Relaxed crystal structures

Y2Te2S (R-3m), relaxed in rev-vdW-DF2:
{"group": "R-3m", "cell": {"a": 4.153, "c": 29.906}, "sites": [["Y", "6c", 0, 0, 0.3896], ["Te", "6c", 0, 0, 0.2194], ["S", "3a", 0, 0, 0]]}

Tl2CaSe2 (R-3m), relaxed in rev-vdW-DF2:
{"group": "R-3m", "cell": {"a": 4.273, "c": 28.683}, "sites": [["Se", "6c", 0, 0, 0.391], ["Tl", "6c", 0, 0, 0.214], ["Ca", "3a", 0, 0, 0]]}

Tl2CaSe2 (P-3m1), relaxed in rev-vdW-DF2:
{"group": "P-3m1", "cell": {"a": 4.231, "c": 9.853}, "sites": [["Ca", "1a", 0, 0, 0], ["Se", "2d", "1/3", "2/3", 0.1694], ["Tl", "2d", "1/3", "2/3", 0.6474]]}

Tl2CaSe2 (Ibam), relaxed in rev-vdW-DF2:
{"group": "Ibam", "cell": {"a": 6.834, "b": 13.311, "c": 7.041}, "sites": [["Ca", "4a", 0, 0, 0.25], ["Se", "8j", 0.2197, 0.1243, 0], ["Tl", "8j", 0.1616, 0.3499, 0]]}
